Relaxed structures from a DFT study of SiH4 adsorbed on Ir(111), with a quarter layer of O in fcc hollows (2×2)

They can include metastable forms and reference structures, such as a clean host or a free molecule. Learned potentials proposed many of the starting structures, and made any amorphous part.

A slab (H4Ir64O4Si), relaxed in r2SCAN+rVV10 with the first 32 atoms held:
73
Lattice="10.8437 0 0 -5.4218 9.3909 0 0 0 25" pbc="T T F"
Ir 0 1.565 5
Ir 2.711 1.565 5
Ir 5.422 1.565 5
Ir 8.133 1.565 5
Ir -1.355 3.913 5
Ir 1.355 3.913 5
Ir 4.066 3.913 5
Ir 6.777 3.913 5
Ir -2.711 6.261 5
Ir 0 6.261 5
Ir 2.711 6.261 5
Ir 5.422 6.261 5
Ir -4.066 8.608 5
Ir -1.355 8.608 5
Ir 1.355 8.608 5
Ir 4.066 8.608 5
Ir 1.355 0.783 7.213
Ir 4.066 0.783 7.213
Ir 6.777 0.783 7.213
Ir 9.488 0.783 7.213
Ir 0 3.13 7.213
Ir 2.711 3.13 7.213
Ir 5.422 3.13 7.213
Ir 8.133 3.13 7.213
Ir -1.355 5.478 7.213
Ir 1.355 5.478 7.213
Ir 4.066 5.478 7.213
Ir 6.777 5.478 7.213
Ir -2.711 7.826 7.213
Ir 0 7.826 7.213
Ir 2.711 7.826 7.213
Ir 5.422 7.826 7.213
Ir 1.359 2.346 9.395
Ir 4.075 2.346 9.387
Ir 6.781 2.34 9.396
Ir 9.487 2.348 9.382
Ir -2.704 4.691 9.376
Ir -0.001 4.697 9.382
Ir 2.716 4.698 9.379
Ir 5.42 4.694 9.379
Ir -4.066 7.046 9.379
Ir -1.346 7.043 9.396
Ir 4.061 7.046 9.408
Ir 1.359 7.051 9.394
Ir -2.705 9.384 9.387
Ir 0.014 9.383 9.389
Ir 2.706 9.384 9.394
Ir 5.422 9.385 9.379
Ir 0.055 1.603 11.63
Ir 2.635 1.609 11.629
Ir 5.477 1.611 11.625
Ir 8.083 1.609 11.626
Ir 1.35 3.846 11.63
Ir -1.357 3.914 11.557
Ir 4.066 3.912 11.557
Ir 6.776 3.861 11.628
Ir 2.77 6.246 11.64
Ir -2.666 6.287 11.627
Ir -0.063 6.281 11.626
Ir 5.395 6.275 11.622
Ir -1.368 8.537 11.625
Ir -4.067 8.608 11.557
Ir 4.108 8.563 11.64
Ir 1.323 8.627 11.741
H 2.637 7.865 12.649
O 4.034 0.801 12.819
O 9.502 0.822 12.851
O 1.328 5.444 12.851
O 6.789 5.471 12.859
Si 1.006 8.802 14.121
H 6.365 0.829 14.564
H -0.242 8.12 14.557
H 2.142 8.157 14.836

A slab (H4Ir64O4Si), relaxed in r2SCAN+rVV10 with the first 32 atoms held:
73
Lattice="10.8437 0 0 -5.4218 9.3909 0 0 0 25" pbc="T T F"
Ir 0 1.565 5
Ir 2.711 1.565 5
Ir 5.422 1.565 5
Ir 8.133 1.565 5
Ir -1.355 3.913 5
Ir 1.355 3.913 5
Ir 4.066 3.913 5
Ir 6.777 3.913 5
Ir -2.711 6.261 5
Ir 0 6.261 5
Ir 2.711 6.261 5
Ir 5.422 6.261 5
Ir -4.066 8.608 5
Ir -1.355 8.608 5
Ir 1.355 8.608 5
Ir 4.066 8.608 5
Ir 1.355 0.783 7.213
Ir 4.066 0.783 7.213
Ir 6.777 0.783 7.213
Ir 9.488 0.783 7.213
Ir 0 3.13 7.213
Ir 2.711 3.13 7.213
Ir 5.422 3.13 7.213
Ir 8.133 3.13 7.213
Ir -1.355 5.478 7.213
Ir 1.355 5.478 7.213
Ir 4.066 5.478 7.213
Ir 6.777 5.478 7.213
Ir -2.711 7.826 7.213
Ir 0 7.826 7.213
Ir 2.711 7.826 7.213
Ir 5.422 7.826 7.213
Ir 0.009 0.002 9.379
Ir 8.135 0.002 9.382
Ir 1.353 2.349 9.397
Ir 4.071 2.349 9.38
Ir -1.351 2.356 9.393
Ir 6.79 2.351 9.411
Ir -2.701 4.69 9.389
Ir -0.009 4.687 9.395
Ir 2.712 4.689 9.384
Ir 5.428 4.69 9.382
Ir -4.055 7.043 9.384
Ir -1.351 7.035 9.397
Ir 1.357 7.042 9.385
Ir 4.072 7.042 9.394
Ir -2.71 9.389 9.379
Ir 0.01 9.388 9.377
Ir 0.058 1.584 11.626
Ir 2.662 1.594 11.632
Ir 5.448 1.58 11.62
Ir 8.075 1.551 11.638
Ir 1.366 3.848 11.622
Ir 4.067 3.912 11.558
Ir 6.729 3.862 11.642
Ir -2.657 6.307 11.629
Ir -0.053 6.303 11.62
Ir 2.787 6.304 11.629
Ir 5.366 6.3 11.631
Ir 4.075 8.543 11.63
Ir -4.061 8.61 11.554
Ir -1.351 8.553 11.628
Ir 1.359 8.607 11.56
Ir -1.323 3.929 11.739
H 8.206 3.179 12.647
O 1.387 5.499 12.822
O 6.765 5.517 12.847
O 9.512 0.749 12.855
O 4.057 0.774 12.855
Si -1.014 4.098 14.122
H 0.25 3.448 14.557
H -0.989 5.517 14.565
H 8.71 3.424 14.835

A slab (H4Ir64O4Si), relaxed in r2SCAN+rVV10 with the first 32 atoms held:
73
Lattice="10.8437 0 0 -5.4218 9.3909 0 0 0 25" pbc="T T F"
Ir 0 1.565 5
Ir 2.711 1.565 5
Ir 5.422 1.565 5
Ir 8.133 1.565 5
Ir -1.355 3.913 5
Ir 1.355 3.913 5
Ir 4.066 3.913 5
Ir 6.777 3.913 5
Ir -2.711 6.261 5
Ir 0 6.261 5
Ir 2.711 6.261 5
Ir 5.422 6.261 5
Ir -4.066 8.608 5
Ir -1.355 8.608 5
Ir 1.355 8.608 5
Ir 4.066 8.608 5
Ir 1.355 0.783 7.213
Ir 4.066 0.783 7.213
Ir 6.777 0.783 7.213
Ir 9.488 0.783 7.213
Ir 0 3.13 7.213
Ir 2.711 3.13 7.213
Ir 5.422 3.13 7.213
Ir 8.133 3.13 7.213
Ir -1.355 5.478 7.213
Ir 1.355 5.478 7.213
Ir 4.066 5.478 7.213
Ir 6.777 5.478 7.213
Ir -2.711 7.826 7.213
Ir 0 7.826 7.213
Ir 2.711 7.826 7.213
Ir 5.422 7.826 7.213
Ir 1.36 2.344 9.395
Ir 4.074 2.346 9.382
Ir 6.781 2.335 9.411
Ir 9.488 2.345 9.383
Ir -2.703 4.689 9.377
Ir 0.001 4.695 9.385
Ir 2.716 4.698 9.384
Ir 5.423 4.691 9.38
Ir -4.064 7.044 9.379
Ir -1.346 7.043 9.397
Ir 4.064 7.045 9.396
Ir 1.358 7.056 9.395
Ir -2.705 9.382 9.384
Ir 0.01 9.385 9.389
Ir 2.706 9.383 9.393
Ir 5.425 9.382 9.379
Ir 0.061 1.591 11.63
Ir 2.649 1.594 11.631
Ir 5.441 1.632 11.641
Ir 8.116 1.623 11.639
Ir 1.355 3.825 11.63
Ir -1.353 3.911 11.56
Ir 4.067 3.914 11.558
Ir 6.777 3.882 11.62
Ir -2.661 6.285 11.628
Ir -0.064 6.285 11.62
Ir 2.773 6.285 11.622
Ir 5.372 6.288 11.632
Ir -1.369 8.539 11.629
Ir 4.079 8.549 11.626
Ir -4.065 8.603 11.554
Ir 1.357 8.572 11.739
H 6.774 0.695 12.647
O 4.027 0.774 12.848
O 1.353 5.441 12.822
O 9.53 0.779 12.855
O 6.78 5.49 12.855
Si 1.363 8.22 14.121
H 2.55 7.437 14.556
H 0.138 7.503 14.565
H 6.824 0.136 14.834

A slab (H4Ir64O4Si), relaxed in r2SCAN+rVV10 with the first 32 atoms held:
73
Lattice="10.8437 0 0 -5.4218 9.3909 0 0 0 25" pbc="T T F"
Ir 0 1.565 5
Ir 2.711 1.565 5
Ir 5.422 1.565 5
Ir 8.133 1.565 5
Ir -1.355 3.913 5
Ir 1.355 3.913 5
Ir 4.066 3.913 5
Ir 6.777 3.913 5
Ir -2.711 6.261 5
Ir 0 6.261 5
Ir 2.711 6.261 5
Ir 5.422 6.261 5
Ir -4.066 8.608 5
Ir -1.355 8.608 5
Ir 1.355 8.608 5
Ir 4.066 8.608 5
Ir 1.355 0.783 7.213
Ir 4.066 0.783 7.213
Ir 6.777 0.783 7.213
Ir 9.488 0.783 7.213
Ir 0 3.13 7.213
Ir 2.711 3.13 7.213
Ir 5.422 3.13 7.213
Ir 8.133 3.13 7.213
Ir -1.355 5.478 7.213
Ir 1.355 5.478 7.213
Ir 4.066 5.478 7.213
Ir 6.777 5.478 7.213
Ir -2.711 7.826 7.213
Ir 0 7.826 7.213
Ir 2.711 7.826 7.213
Ir 5.422 7.826 7.213
Ir 0 0.003 9.376
Ir 4.068 2.348 9.374
Ir 6.782 2.347 9.398
Ir -1.355 2.354 9.391
Ir 1.351 2.35 9.398
Ir -2.697 4.691 9.391
Ir -0.002 4.695 9.425
Ir 2.709 4.69 9.374
Ir 5.424 4.688 9.374
Ir -4.06 7.042 9.37
Ir -1.343 7.029 9.445
Ir 1.356 7.041 9.392
Ir 4.066 7.042 9.385
Ir -2.706 9.384 9.378
Ir 0.008 9.378 9.379
Ir 2.704 9.389 9.378
Ir 4.059 3.908 11.546
Ir 0.049 1.589 11.623
Ir 2.66 1.59 11.629
Ir 5.45 1.591 11.629
Ir 8.053 1.579 11.616
Ir 1.373 3.82 11.628
Ir 6.739 3.844 11.626
Ir -2.748 6.313 11.615
Ir 2.8 6.296 11.606
Ir 5.36 6.292 11.616
Ir 4.059 8.537 11.62
Ir -4.088 8.613 11.555
Ir -1.428 8.613 11.621
Ir 1.356 8.612 11.589
Ir -1.388 3.889 11.754
Ir -0.077 6.302 11.814
O 9.482 0.761 12.829
O 1.509 5.428 12.835
H 0.295 7.758 12.765
O 4.05 0.825 12.884
O 6.691 5.455 12.859
H -1.574 3.405 13.284
Si -1.104 5.238 13.682
H -2.258 5.734 14.469
H -0.061 4.824 14.654

A slab (H4Ir64O4Si), relaxed in r2SCAN+rVV10 with the first 32 atoms held:
73
Lattice="10.8437 0 0 -5.4218 9.3909 0 0 0 25" pbc="T T F"
Ir 0 1.565 5
Ir 2.711 1.565 5
Ir 5.422 1.565 5
Ir 8.133 1.565 5
Ir -1.355 3.913 5
Ir 1.355 3.913 5
Ir 4.066 3.913 5
Ir 6.777 3.913 5
Ir -2.711 6.261 5
Ir 0 6.261 5
Ir 2.711 6.261 5
Ir 5.422 6.261 5
Ir -4.066 8.608 5
Ir -1.355 8.608 5
Ir 1.355 8.608 5
Ir 4.066 8.608 5
Ir 1.355 0.783 7.213
Ir 4.066 0.783 7.213
Ir 6.777 0.783 7.213
Ir 9.488 0.783 7.213
Ir 0 3.13 7.213
Ir 2.711 3.13 7.213
Ir 5.422 3.13 7.213
Ir 8.133 3.13 7.213
Ir -1.355 5.478 7.213
Ir 1.355 5.478 7.213
Ir 4.066 5.478 7.213
Ir 6.777 5.478 7.213
Ir -2.711 7.826 7.213
Ir 0 7.826 7.213
Ir 2.711 7.826 7.213
Ir 5.422 7.826 7.213
Ir 0.005 0.003 9.379
Ir 8.131 0.001 9.382
Ir 6.787 2.348 9.396
Ir -1.352 2.355 9.394
Ir 1.35 2.351 9.409
Ir 4.067 2.35 9.379
Ir -2.697 4.687 9.389
Ir -0.005 4.689 9.394
Ir 2.711 4.69 9.379
Ir 5.428 4.689 9.387
Ir -4.058 7.041 9.387
Ir -1.351 7.035 9.396
Ir 1.354 7.044 9.382
Ir 4.07 7.041 9.394
Ir -2.713 9.389 9.379
Ir 0.007 9.387 9.376
Ir 0.06 1.551 11.64
Ir 2.685 1.58 11.622
Ir 5.466 1.592 11.628
Ir 8.07 1.586 11.626
Ir 6.764 3.842 11.625
Ir 1.398 3.869 11.64
Ir 4.067 3.913 11.557
Ir -2.656 6.308 11.625
Ir -0.049 6.304 11.626
Ir 2.766 6.299 11.63
Ir 5.347 6.304 11.628
Ir 4.061 8.541 11.63
Ir -4.066 8.608 11.557
Ir -1.357 8.556 11.628
Ir 1.354 8.61 11.557
Ir -1.388 3.932 11.741
H -0.072 3.172 12.649
O 6.746 5.496 12.819
O 9.46 0.749 12.851
O 4.078 0.776 12.859
O 1.37 5.519 12.852
Si -1.702 4.112 14.121
H 7.888 3.443 14.559
H -1.751 5.532 14.561
H -0.57 3.46 14.836

A slab (H4Ir64O4Si), relaxed in r2SCAN+rVV10 with the first 32 atoms held:
73
Lattice="10.8437 0 0 -5.4218 9.3909 0 0 0 25" pbc="T T F"
Ir 0 1.565 5
Ir 2.711 1.565 5
Ir 5.422 1.565 5
Ir 8.133 1.565 5
Ir -1.355 3.913 5
Ir 1.355 3.913 5
Ir 4.066 3.913 5
Ir 6.777 3.913 5
Ir -2.711 6.261 5
Ir 0 6.261 5
Ir 2.711 6.261 5
Ir 5.422 6.261 5
Ir -4.066 8.608 5
Ir -1.355 8.608 5
Ir 1.355 8.608 5
Ir 4.066 8.608 5
Ir 1.355 0.783 7.213
Ir 4.066 0.783 7.213
Ir 6.777 0.783 7.213
Ir 9.488 0.783 7.213
Ir 0 3.13 7.213
Ir 2.711 3.13 7.213
Ir 5.422 3.13 7.213
Ir 8.133 3.13 7.213
Ir -1.355 5.478 7.213
Ir 1.355 5.478 7.213
Ir 4.066 5.478 7.213
Ir 6.777 5.478 7.213
Ir -2.711 7.826 7.213
Ir 0 7.826 7.213
Ir 2.711 7.826 7.213
Ir 5.422 7.826 7.213
Ir 0.009 0.002 9.379
Ir 8.134 0.002 9.383
Ir 1.353 2.349 9.397
Ir 4.071 2.349 9.38
Ir -1.351 2.356 9.393
Ir 6.79 2.351 9.411
Ir -2.701 4.69 9.389
Ir -0.009 4.687 9.395
Ir 2.712 4.689 9.384
Ir 5.428 4.69 9.382
Ir -4.055 7.042 9.384
Ir -1.351 7.035 9.397
Ir 1.357 7.042 9.385
Ir 4.072 7.042 9.394
Ir -2.71 9.388 9.379
Ir 0.009 9.388 9.377
Ir 0.058 1.584 11.626
Ir 2.662 1.594 11.632
Ir 5.448 1.58 11.62
Ir 8.075 1.55 11.638
Ir 1.366 3.848 11.622
Ir 4.067 3.912 11.558
Ir 6.729 3.862 11.642
Ir -2.657 6.307 11.629
Ir -0.053 6.303 11.621
Ir 2.787 6.304 11.629
Ir 5.366 6.3 11.631
Ir 4.075 8.543 11.63
Ir -4.061 8.61 11.554
Ir -1.351 8.553 11.628
Ir 1.358 8.607 11.56
Ir -1.322 3.929 11.739
H 8.205 3.18 12.647
O 1.387 5.499 12.822
O 6.765 5.517 12.847
O 9.512 0.748 12.855
O 4.057 0.774 12.855
Si -1.009 4.09 14.122
H 0.266 3.457 14.552
H -1.004 5.508 14.569
H 8.728 3.396 14.835

A slab (H4Ir64O4Si), relaxed in r2SCAN+rVV10 with the first 32 atoms held:
73
Lattice="10.8437 0 0 -5.4218 9.3909 0 0 0 25" pbc="T T F"
Ir 0 1.565 5
Ir 2.711 1.565 5
Ir 5.422 1.565 5
Ir 8.133 1.565 5
Ir -1.355 3.913 5
Ir 1.355 3.913 5
Ir 4.066 3.913 5
Ir 6.777 3.913 5
Ir -2.711 6.261 5
Ir 0 6.261 5
Ir 2.711 6.261 5
Ir 5.422 6.261 5
Ir -4.066 8.608 5
Ir -1.355 8.608 5
Ir 1.355 8.608 5
Ir 4.066 8.608 5
Ir 1.355 0.783 7.213
Ir 4.066 0.783 7.213
Ir 6.777 0.783 7.213
Ir 9.488 0.783 7.213
Ir 0 3.13 7.213
Ir 2.711 3.13 7.213
Ir 5.422 3.13 7.213
Ir 8.133 3.13 7.213
Ir -1.355 5.478 7.213
Ir 1.355 5.478 7.213
Ir 4.066 5.478 7.213
Ir 6.777 5.478 7.213
Ir -2.711 7.826 7.213
Ir 0 7.826 7.213
Ir 2.711 7.826 7.213
Ir 5.422 7.826 7.213
Ir -1.351 2.349 9.384
Ir 1.359 2.346 9.397
Ir 4.071 2.349 9.384
Ir 6.781 2.346 9.397
Ir -2.703 4.691 9.38
Ir 0.001 4.691 9.384
Ir 2.719 4.691 9.379
Ir 5.423 4.691 9.383
Ir -4.062 7.045 9.383
Ir -1.352 7.041 9.397
Ir 1.359 7.045 9.383
Ir 4.07 7.041 9.394
Ir -5.414 9.386 9.38
Ir -2.71 9.387 9.384
Ir 0.008 9.386 9.38
Ir 2.711 9.387 9.383
Ir 0.061 1.6 11.633
Ir 2.647 1.603 11.636
Ir 5.483 1.6 11.634
Ir 8.069 1.602 11.635
Ir 1.356 3.845 11.633
Ir 6.777 3.843 11.633
Ir -1.354 3.912 11.56
Ir 4.068 3.913 11.561
Ir -2.65 6.296 11.633
Ir -0.062 6.297 11.635
Ir 2.77 6.295 11.628
Ir 5.359 6.297 11.63
Ir -1.355 8.538 11.634
Ir 4.066 8.539 11.628
Ir -4.066 8.607 11.562
Ir 1.358 8.607 11.561
O 4.066 0.783 12.826
O 9.488 0.784 12.827
O 1.356 5.479 12.829
O 6.778 5.478 12.826
H 5.528 7.885 14.68
H 4.325 5.782 14.764
H 3.107 7.873 14.762
Si 4.337 7.19 15.233
H 4.389 7.221 16.715

A slab (H4Ir64O4Si), relaxed in r2SCAN+rVV10 with the first 32 atoms held:
73
Lattice="10.8437 0 0 -5.4218 9.3909 0 0 0 25" pbc="T T F"
Ir 0 1.565 5
Ir 2.711 1.565 5
Ir 5.422 1.565 5
Ir 8.133 1.565 5
Ir -1.355 3.913 5
Ir 1.355 3.913 5
Ir 4.066 3.913 5
Ir 6.777 3.913 5
Ir -2.711 6.261 5
Ir 0 6.261 5
Ir 2.711 6.261 5
Ir 5.422 6.261 5
Ir -4.066 8.608 5
Ir -1.355 8.608 5
Ir 1.355 8.608 5
Ir 4.066 8.608 5
Ir 1.355 0.783 7.213
Ir 4.066 0.783 7.213
Ir 6.777 0.783 7.213
Ir 9.488 0.783 7.213
Ir 0 3.13 7.213
Ir 2.711 3.13 7.213
Ir 5.422 3.13 7.213
Ir 8.133 3.13 7.213
Ir -1.355 5.478 7.213
Ir 1.355 5.478 7.213
Ir 4.066 5.478 7.213
Ir 6.777 5.478 7.213
Ir -2.711 7.826 7.213
Ir 0 7.826 7.213
Ir 2.711 7.826 7.213
Ir 5.422 7.826 7.213
Ir -1.348 2.346 9.382
Ir 1.359 2.335 9.411
Ir 4.066 2.345 9.383
Ir 6.782 2.344 9.395
Ir -2.705 4.698 9.384
Ir 0.001 4.691 9.38
Ir 2.718 4.689 9.377
Ir 5.423 4.695 9.385
Ir -1.358 7.045 9.396
Ir 1.358 7.044 9.379
Ir 4.075 7.044 9.397
Ir -4.063 7.056 9.395
Ir -5.412 9.385 9.389
Ir -2.716 9.383 9.393
Ir 0.003 9.382 9.379
Ir 2.717 9.382 9.384
Ir 0.02 1.633 11.642
Ir 2.694 1.623 11.639
Ir 5.483 1.591 11.63
Ir 8.07 1.594 11.631
Ir 6.778 3.826 11.629
Ir -1.354 3.913 11.558
Ir 1.356 3.883 11.62
Ir 4.069 3.911 11.56
Ir -2.649 6.285 11.622
Ir -0.05 6.289 11.632
Ir 2.761 6.285 11.628
Ir 5.359 6.285 11.62
Ir -1.343 8.549 11.625
Ir 4.053 8.538 11.629
Ir 1.357 8.603 11.554
Ir -4.065 8.572 11.739
H 1.35 0.696 12.647
O 9.449 0.774 12.847
O 6.775 5.441 12.823
O 4.108 0.779 12.855
O 1.359 5.49 12.855
Si -4.06 8.221 14.122
H -2.857 7.465 14.56
H 5.575 7.477 14.563
H 1.37 0.137 14.835

A slab (H4Ir64O4Si), relaxed in rev-vdW-DF2 with the first 32 atoms held:
73
Lattice="10.9141 0 0 -5.4571 9.4519 0 0 0 25.1625" pbc="T T F"
Ir 0 1.575 5.032
Ir 2.729 1.575 5.032
Ir 5.457 1.575 5.032
Ir 8.186 1.575 5.032
Ir -1.364 3.938 5.032
Ir 1.364 3.938 5.032
Ir 4.092 3.938 5.032
Ir 6.821 3.938 5.032
Ir -2.729 6.302 5.032
Ir 0 6.302 5.032
Ir 2.729 6.302 5.032
Ir 5.457 6.302 5.032
Ir -4.092 8.664 5.032
Ir -1.364 8.664 5.032
Ir 1.364 8.664 5.032
Ir 4.092 8.664 5.032
Ir 1.364 0.788 7.26
Ir 4.092 0.788 7.26
Ir 6.821 0.788 7.26
Ir 9.55 0.788 7.26
Ir 0 3.15 7.26
Ir 2.729 3.15 7.26
Ir 5.457 3.15 7.26
Ir 8.186 3.15 7.26
Ir -1.364 5.514 7.26
Ir 1.364 5.514 7.26
Ir 4.092 5.514 7.26
Ir 6.821 5.514 7.26
Ir -2.729 7.877 7.26
Ir 0 7.877 7.26
Ir 2.729 7.877 7.26
Ir 5.457 7.877 7.26
Ir -1.357 2.361 9.443
Ir 4.092 2.361 9.444
Ir -2.724 4.729 9.444
Ir 0.002 4.723 9.442
Ir 2.735 4.721 9.439
Ir 5.459 4.726 9.446
Ir 1.366 7.09 9.441
Ir 0.002 9.445 9.441
Ir 2.735 9.444 9.446
Ir 1.367 2.351 9.479
Ir 6.826 2.359 9.462
Ir -4.09 7.102 9.457
Ir -1.366 7.091 9.464
Ir 4.101 7.09 9.464
Ir -5.448 9.447 9.452
Ir -2.733 9.445 9.455
Ir -1.362 3.939 11.632
Ir 4.096 3.937 11.634
Ir 1.366 8.66 11.629
Ir 0.013 1.641 11.713
Ir 2.719 1.631 11.709
Ir 5.514 1.601 11.702
Ir 8.129 1.603 11.705
Ir 1.365 3.912 11.693
Ir 6.822 3.86 11.703
Ir -2.672 6.321 11.694
Ir -0.045 6.327 11.705
Ir 2.775 6.324 11.701
Ir 5.401 6.322 11.693
Ir -1.351 8.609 11.699
Ir 4.08 8.6 11.702
Ir -4.09 8.627 11.809
H 1.358 0.704 12.724
O 4.138 0.782 12.949
O 9.508 0.778 12.943
O 1.369 5.526 12.947
O 6.82 5.476 12.921
Si -4.077 8.283 14.215
H -2.883 7.493 14.645
H 5.6 7.572 14.661
H 1.43 0.15 14.919

A slab (H4Ir64O4Si), relaxed in vdW-DF2 with the first 32 atoms held:
73
Lattice="11.2731 0 0 -5.6365 9.7628 0 0 0 25.99" pbc="T T F"
Ir 0 1.627 5.198
Ir 2.818 1.627 5.198
Ir 5.637 1.627 5.198
Ir 8.455 1.627 5.198
Ir -1.409 4.068 5.198
Ir 1.409 4.068 5.198
Ir 4.227 4.068 5.198
Ir 7.045 4.068 5.198
Ir -2.818 6.509 5.198
Ir 0 6.509 5.198
Ir 2.818 6.509 5.198
Ir 5.637 6.509 5.198
Ir -4.227 8.949 5.198
Ir -1.409 8.949 5.198
Ir 1.409 8.949 5.198
Ir 4.227 8.949 5.198
Ir 1.409 0.814 7.499
Ir 4.227 0.814 7.499
Ir 7.045 0.814 7.499
Ir 9.864 0.814 7.499
Ir 0 3.254 7.499
Ir 2.818 3.254 7.499
Ir 5.637 3.254 7.499
Ir 8.455 3.254 7.499
Ir -1.409 5.695 7.499
Ir 1.409 5.695 7.499
Ir 4.227 5.695 7.499
Ir 7.045 5.695 7.499
Ir -2.818 8.136 7.499
Ir 0 8.136 7.499
Ir 2.818 8.136 7.499
Ir 5.637 8.136 7.499
Ir -1.406 2.441 9.745
Ir 4.229 2.442 9.743
Ir -2.81 4.878 9.739
Ir 0.001 4.88 9.743
Ir 2.826 4.877 9.739
Ir 5.636 4.879 9.742
Ir 1.411 7.322 9.743
Ir 0.007 9.758 9.739
Ir 2.819 9.76 9.745
Ir 1.409 2.438 9.767
Ir 7.047 2.44 9.773
Ir -4.226 7.326 9.759
Ir -1.411 7.323 9.766
Ir 4.229 7.323 9.766
Ir -5.626 9.757 9.751
Ir -2.821 9.759 9.759
Ir -1.408 4.066 12.003
Ir 4.232 4.066 12.004
Ir 1.411 8.949 12.003
Ir 0.091 1.701 12.103
Ir 2.721 1.704 12.103
Ir 5.73 1.681 12.115
Ir 8.353 1.686 12.115
Ir 1.41 3.977 12.109
Ir 7.046 3.961 12.115
Ir -2.712 6.55 12.099
Ir -0.088 6.559 12.112
Ir 2.898 6.554 12.109
Ir 5.523 6.555 12.101
Ir -1.392 8.836 12.1
Ir 4.21 8.834 12.102
Ir -4.225 8.948 12.062
O 4.217 0.81 13.241
O 9.87 0.81 13.238
O 7.043 5.707 13.245
O 1.407 5.697 13.272
H -4.234 9.063 13.945
Si -4.203 8.662 15.428
H -2.979 7.872 15.643
H 5.843 7.89 15.689
H 1.456 0.181 16.158

A slab (H4Ir64O4Si), relaxed in rev-vdW-DF2 with the first 32 atoms held:
73
Lattice="10.9141 0 0 -5.4571 9.4519 0 0 0 25.1625" pbc="T T F"
Ir 0 1.575 5.032
Ir 2.729 1.575 5.032
Ir 5.457 1.575 5.032
Ir 8.186 1.575 5.032
Ir -1.364 3.938 5.032
Ir 1.364 3.938 5.032
Ir 4.092 3.938 5.032
Ir 6.821 3.938 5.032
Ir -2.729 6.302 5.032
Ir 0 6.302 5.032
Ir 2.729 6.302 5.032
Ir 5.457 6.302 5.032
Ir -4.092 8.664 5.032
Ir -1.364 8.664 5.032
Ir 1.364 8.664 5.032
Ir 4.092 8.664 5.032
Ir 1.364 0.788 7.26
Ir 4.092 0.788 7.26
Ir 6.821 0.788 7.26
Ir 9.55 0.788 7.26
Ir 0 3.15 7.26
Ir 2.729 3.15 7.26
Ir 5.457 3.15 7.26
Ir 8.186 3.15 7.26
Ir -1.364 5.514 7.26
Ir 1.364 5.514 7.26
Ir 4.092 5.514 7.26
Ir 6.821 5.514 7.26
Ir -2.729 7.877 7.26
Ir 0 7.877 7.26
Ir 2.729 7.877 7.26
Ir 5.457 7.877 7.26
Ir 2.723 0.006 9.44
Ir 5.463 0.003 9.436
Ir 10.91 0 9.441
Ir -1.361 2.361 9.445
Ir 0.01 4.716 9.445
Ir 8.184 4.721 9.439
Ir 1.378 7.086 9.45
Ir 6.812 7.09 9.438
Ir 1.374 2.375 9.504
Ir 4.098 2.367 9.453
Ir 6.826 2.361 9.472
Ir 2.75 4.716 9.452
Ir 5.454 4.721 9.452
Ir -1.371 7.092 9.463
Ir 4.083 7.076 9.521
Ir 2.731 9.449 9.452
Ir -1.335 3.953 11.628
Ir -0.066 6.324 11.598
Ir -4.092 8.663 11.635
Ir 0.041 1.598 11.702
Ir 2.695 1.555 11.696
Ir 5.523 1.554 11.695
Ir 8.166 1.599 11.709
Ir 1.359 3.927 11.663
Ir 6.87 3.897 11.698
Ir -2.694 6.33 11.698
Ir 2.733 6.262 11.69
Ir 5.479 6.32 11.69
Ir -1.373 8.62 11.693
Ir 1.342 8.64 11.655
Ir 4.137 8.64 11.732
Ir 4.125 3.912 11.798
H 2.687 7.897 12.698
O 4.108 0.765 12.966
O 9.567 0.833 12.983
O 6.861 5.505 12.98
H 4.879 3.492 13.171
O 1.778 5.167 13.399
Si 3.185 4.396 13.939
H 2.807 3.197 14.743
H 3.968 5.359 14.767

A slab (H4Ir64O4Si), relaxed in vdW-DF2 with the first 32 atoms held:
73
Lattice="11.2731 0 0 -5.6365 9.7628 0 0 0 25.99" pbc="T T F"
Ir 0 1.627 5.198
Ir 2.818 1.627 5.198
Ir 5.637 1.627 5.198
Ir 8.455 1.627 5.198
Ir -1.409 4.068 5.198
Ir 1.409 4.068 5.198
Ir 4.227 4.068 5.198
Ir 7.045 4.068 5.198
Ir -2.818 6.509 5.198
Ir 0 6.509 5.198
Ir 2.818 6.509 5.198
Ir 5.637 6.509 5.198
Ir -4.227 8.949 5.198
Ir -1.409 8.949 5.198
Ir 1.409 8.949 5.198
Ir 4.227 8.949 5.198
Ir 1.409 0.814 7.499
Ir 4.227 0.814 7.499
Ir 7.045 0.814 7.499
Ir 9.864 0.814 7.499
Ir 0 3.254 7.499
Ir 2.818 3.254 7.499
Ir 5.637 3.254 7.499
Ir 8.455 3.254 7.499
Ir -1.409 5.695 7.499
Ir 1.409 5.695 7.499
Ir 4.227 5.695 7.499
Ir 7.045 5.695 7.499
Ir -2.818 8.136 7.499
Ir 0 8.136 7.499
Ir 2.818 8.136 7.499
Ir 5.637 8.136 7.499
Ir 2.816 0.006 9.743
Ir 5.645 0.002 9.74
Ir 8.455 0.001 9.748
Ir 9.865 2.437 9.743
Ir 5.634 4.877 9.749
Ir 8.459 4.872 9.74
Ir 7.045 7.315 9.74
Ir -5.633 9.76 9.741
Ir 7.039 2.44 9.774
Ir 1.419 2.454 9.804
Ir 4.229 2.455 9.768
Ir 0.027 4.861 9.777
Ir 2.841 4.865 9.788
Ir -1.421 7.326 9.76
Ir 1.425 7.314 9.753
Ir 4.247 7.321 9.769
Ir -1.396 4.074 11.993
Ir -0.032 6.515 11.994
Ir 2.835 6.512 12.009
Ir -4.22 8.928 12.011
Ir 1.383 8.91 12.034
Ir 0.061 1.633 12.08
Ir 2.748 1.607 12.073
Ir 5.724 1.652 12.109
Ir 8.381 1.675 12.118
Ir 7.055 3.967 12.11
Ir 1.381 4.051 12.067
Ir 5.585 6.54 12.079
Ir -2.721 6.558 12.106
Ir -1.403 8.836 12.103
Ir 4.295 8.873 12.141
Ir 4.189 4.075 12.327
H 2.719 8.147 13.077
O 4.25 0.781 13.286
O 9.859 0.858 13.315
O 7.083 5.685 13.275
H 4.952 4.002 13.745
O 1.448 4.094 14.133
Si 3.05 4.121 14.556
H 3.393 5.36 15.291
H 3.411 2.928 15.356
